Relaxed structures: Im-3m Nb(110) on C2/m Y2Si2O7(110)

10 cells of Nb(110) on 3 of Y2Si2O7(110), with [1-1-1] along [1-10]; the film is strained by +4.5% and −1.0% in the plane and −2.4% along its normal. The learned potential PET-MAD placed the film on the substrate, for up to three pairs of terminations. DFT then relaxed up to 6 Å on each side of the interface, with the rest of the substrate held and the rest of the film rigid, and the same atoms of each slab alone.

The interface (Nb50O84Si24Y24), relaxed in r2SCAN+rVV10:
182
Lattice="-0.6992 5.6056 0 -14.1532 0 0 0 0 44.8" pbc="T T F"
O -9.827 2.728 6.627
O -5.109 2.728 6.627
O -0.392 2.728 6.627
O -11.315 0.401 6.888
O -6.598 0.401 6.888
O -1.88 0.401 6.888
Y -13.017 4.125 7.239
Y -8.299 4.125 7.239
Y -3.581 4.125 7.239
Si -10.653 1.703 7.571
Si -5.935 1.703 7.571
Si -1.217 1.703 7.571
O -11.786 2.684 8.299
O -7.068 2.684 8.299
O -2.35 2.684 8.299
O -9.7 1.182 8.829
O -4.983 1.182 8.829
O -0.265 1.182 8.829
O -13.711 4.527 9.241
O -8.994 4.527 9.241
O -4.276 4.527 9.241
Si -13.89 0.114 9.948
Si -9.172 0.114 9.948
Si -4.455 0.114 9.948
Y -12.261 3.091 10.442
Y -7.544 3.091 10.442
Y -2.826 3.091 10.442
O -11.111 5.031 10.74
O -6.393 5.031 10.74
O -1.676 5.031 10.74
O -12.974 1.02 10.948
O -8.256 1.02 10.948
O -3.538 1.02 10.948
O -10.813 2.363 12.092
O -6.095 2.363 12.092
O -1.378 2.363 12.092
O -13.407 4.017 12.122
O -8.689 4.017 12.122
O -3.971 4.017 12.122
Y -11.533 0.287 12.52
Y -6.815 0.287 12.52
Y -2.098 0.287 12.52
Si -9.889 3.362 12.993
Si -5.171 3.362 12.993
Si -0.453 3.362 12.993
O -10.813 4.506 13.701
O -6.095 4.506 13.701
O -1.378 4.506 13.701
O -13.892 2.48 14.168
O -9.174 2.48 14.168
O -4.457 2.48 14.168
O -12.253 0.454 14.634
O -7.535 0.454 14.634
O -2.818 0.454 14.634
Si -13.177 1.598 15.342
Si -8.46 1.598 15.342
Si -3.742 1.598 15.342
Y -11.533 4.674 15.815
Y -6.815 4.674 15.815
Y -2.098 4.674 15.815
O -9.659 0.944 16.214
O -4.942 0.944 16.214
O -0.224 0.944 16.214
O -12.253 2.597 16.243
O -7.535 2.597 16.243
O -2.818 2.597 16.243
O -10.114 3.926 17.476
O -5.396 3.926 17.476
O -0.678 3.926 17.476
O -12.708 5.58 17.505
O -7.99 5.58 17.505
O -3.272 5.58 17.505
Y -10.834 1.849 17.904
Y -6.116 1.849 17.904
Y -1.398 1.849 17.904
Si -13.907 4.925 18.376
Si -9.19 4.925 18.376
Si -4.472 4.925 18.376
O -14.132 0.463 19.085
O -9.415 0.463 19.085
O -4.697 0.463 19.085
O -13.193 4.043 19.551
O -8.475 4.043 19.551
O -3.757 4.043 19.551
O -11.554 2.017 20.017
O -6.836 2.017 20.017
O -2.119 2.017 20.017
Si -12.478 3.161 20.726
Si -7.76 3.161 20.726
Si -3.043 3.161 20.726
Y -10.135 0.631 21.199
Y -5.417 0.631 21.199
Y -0.699 0.631 21.199
O -13.678 2.506 21.597
O -8.96 2.506 21.597
O -4.242 2.506 21.597
O -11.554 4.16 21.627
O -6.836 4.16 21.627
O -2.119 4.16 21.627
O -9.413 5.51 22.777
O -4.693 5.479 22.842
O -11.284 1.543 22.904
O -6.577 1.531 22.919
O -1.843 1.477 22.945
O -14.116 5.506 22.895
Y -10.117 3.447 23.27
Y -5.404 3.407 23.298
Y -0.715 3.417 23.296
Si -7.813 0.872 23.735
Si -3.056 0.813 23.793
Si -12.519 0.95 23.761
O -8.731 2.02 24.443
O -13.409 2.136 24.421
O -3.954 1.987 24.485
O -3.113 5.404 24.929
O -7.897 5.468 24.857
O -11.889 0.199 25.075
O -1.319 3.529 25.431
O -6.102 3.651 25.427
O -10.886 3.806 25.372
Si -2.277 4.637 26.121
Si -7.12 4.745 26.1
Si -11.82 4.882 26.171
Y -9.582 2.304 26.51
Y -14.013 2.163 26.611
Y -4.734 2.272 26.56
O -5.561 0.246 26.916
O -0.71 0.078 27.012
O -8.271 4.032 26.988
O -12.925 4.153 27.119
O -10.271 0.246 27.183
O -3.312 3.936 27.171
Nb -14.297 4.871 28.898
Nb -11.506 4.094 29.035
Nb -2.985 5.525 28.981
Nb -5.205 0.391 29.104
Nb -2.662 2.675 29.117
Nb -8.487 3.589 29.138
Nb -11.107 1.388 29.161
Nb -8.105 0.894 29.27
Nb -13.976 2.056 29.512
Nb -5.654 3.116 29.455
Nb -12.322 0.299 31.375
Nb -1.106 0.909 31.446
Nb -3.91 1.478 31.396
Nb -9.809 2.541 31.4
Nb -12.645 3.135 31.447
Nb -1.428 3.757 31.359
Nb -4.294 4.311 31.396
Nb -7.229 4.821 31.404
Nb -10.121 5.338 31.357
Nb -6.879 1.997 31.465
Nb -5.243 0.342 33.682
Nb -8.143 0.902 33.682
Nb -11.044 1.463 33.682
Nb -13.944 2.023 33.682
Nb -2.692 2.584 33.682
Nb -5.592 3.145 33.682
Nb -8.493 3.705 33.682
Nb -11.394 4.266 33.682
Nb -14.294 4.826 33.682
Nb -3.042 5.387 33.682
Nb -12.322 0.342 35.986
Nb -1.069 0.902 35.986
Nb -3.97 1.463 35.986
Nb -6.87 2.023 35.986
Nb -9.771 2.584 35.986
Nb -12.671 3.144 35.986
Nb -1.419 3.705 35.986
Nb -4.319 4.266 35.986
Nb -7.22 4.826 35.986
Nb -10.12 5.387 35.986
Nb -5.249 0.34 38.165
Nb -8.149 0.9 38.165
Nb -11.05 1.461 38.165
Nb -13.95 2.021 38.165
Nb -2.698 2.582 38.165
Nb -5.598 3.142 38.165
Nb -8.499 3.703 38.165
Nb -11.399 4.263 38.165
Nb -14.3 4.824 38.165
Nb -3.047 5.385 38.165

The strained slab of Im-3m Nb(110) alone (Nb50), relaxed in r2SCAN+rVV10:
50
Lattice="-0.6992 5.6056 0 -14.1532 0 0 0 0 22.4" pbc="T T F"
Nb -5.298 0.354 6.724
Nb -8.208 0.915 6.721
Nb -11.101 1.475 6.715
Nb -14.002 2.036 6.718
Nb -2.75 2.595 6.717
Nb -5.65 3.157 6.721
Nb -8.557 3.716 6.721
Nb -11.453 4.28 6.717
Nb -14.353 4.837 6.717
Nb -3.099 5.396 6.716
Nb -12.37 0.359 8.898
Nb -1.115 0.919 8.898
Nb -4.016 1.48 8.9
Nb -6.918 2.042 8.899
Nb -9.819 2.602 8.899
Nb -12.72 3.162 8.897
Nb -1.465 3.722 8.899
Nb -4.366 4.282 8.9
Nb -7.268 4.844 8.9
Nb -10.169 5.405 8.9
Nb -5.286 0.363 11.202
Nb -8.187 0.924 11.202
Nb -11.087 1.484 11.202
Nb -13.988 2.045 11.202
Nb -2.735 2.606 11.202
Nb -5.636 3.166 11.202
Nb -8.536 3.727 11.202
Nb -11.437 4.287 11.202
Nb -14.337 4.848 11.202
Nb -3.085 5.408 11.202
Nb -12.365 0.363 13.506
Nb -1.113 0.924 13.506
Nb -4.013 1.484 13.506
Nb -6.914 2.045 13.506
Nb -9.814 2.605 13.506
Nb -12.715 3.166 13.506
Nb -1.462 3.727 13.506
Nb -4.363 4.287 13.506
Nb -7.263 4.848 13.506
Nb -10.164 5.408 13.506
Nb -5.292 0.361 15.685
Nb -8.193 0.922 15.685
Nb -11.093 1.482 15.685
Nb -13.994 2.043 15.685
Nb -2.741 2.603 15.685
Nb -5.642 3.164 15.685
Nb -8.542 3.724 15.685
Nb -11.443 4.285 15.685
Nb -14.343 4.846 15.685
Nb -3.091 5.406 15.685
